Relaxed point defects in W3TaSc7Ti22N33 (P1)

Each is one defect in a periodic cell, named by the atoms that it adds and removes. Nearby atoms may have rearranged, and its site needn't be the most stable one. Unless it was free, the lattice is the bulk crystal's, which may come from another functional.

One N vacancy (N32Sc7TaTi22W3), relaxed in r2SCAN:
65
Lattice="-2.0095 -1.9128 -8.1076 -0.4986 -9.0622 -0.0068 -9.0778 0.005 0.0069" pbc="T T T"
Ti -6.097 -7.716 -7.942
N -9.562 -4.498 -7.863
Ta -4.448 -10.412 -7.72
N -8.009 -7.133 -7.6
Ti -2.51 -3.848 -7.459
N -6.504 -9.692 -7.368
Sc -10.072 -6.496 -7.273
N -4.514 -3.321 -7.224
Ti -8.58 -9.129 -7.046
N -3.046 -5.859 -6.868
Sc -6.5 -2.665 -6.75
N -10.616 -8.52 -6.677
Ti -5.002 -5.202 -6.529
N -8.61 -2.053 -6.442
Ti -3.514 -7.832 -6.22
N -7.04 -4.69 -6.194
W -1.595 -1.487 -6.222
N -5.523 -7.263 -5.974
Ti -9.031 -4.048 -5.857
N -4.01 -9.827 -5.722
Ti -7.475 -6.653 -5.592
N -1.955 -3.439 -5.495
Ti -5.986 -9.315 -5.35
N -9.541 -5.969 -5.216
N -7.997 -8.623 -5.028
Ti -2.587 -5.312 -4.892
N -6.07 -2.168 -4.705
Sc -10.075 -8.017 -4.642
N -4.546 -4.865 -4.518
Sc -8.114 -1.573 -4.383
N -3.054 -7.397 -4.29
Ti -6.452 -4.143 -4.189
N -1.095 -0.998 -4.06
Ti -5.059 -6.857 -3.969
N -8.583 -3.607 -3.808
Ti -3.53 -9.497 -3.693
N -7.072 -6.177 -3.611
Ti -1.6 -2.969 -3.513
N -5.558 -8.804 -3.372
Ti -9.081 -5.524 -3.23
N -3.517 -2.327 -3.049
Ti -7.608 -8.182 -2.924
N -2.015 -4.956 -2.907
Ti -5.472 -1.748 -2.826
N -9.585 -7.539 -2.616
Ti -4.014 -4.28 -2.581
Ti -2.524 -6.962 -2.361
N -7.554 -1.095 -2.362
N -6.03 -3.656 -2.159
N -4.46 -6.288 -1.915
Ti -0.507 -0.474 -1.945
Ti -8.071 -3.018 -1.774
N -3.006 -8.948 -1.705
Sc -6.531 -5.685 -1.584
N -1.004 -2.464 -1.463
Sc -5.021 -8.328 -1.316
N -8.581 -5.103 -1.24
Ti -2.952 -1.864 -1.081
N -7.083 -7.698 -0.935
Sc -1.52 -4.444 -0.844
N -5.09 -1.284 -0.737
W -9.132 -7.2 -0.556
N -3.551 -3.831 -0.473
W -7.259 -0.573 -0.317
Ti -5.491 -3.21 -0.148
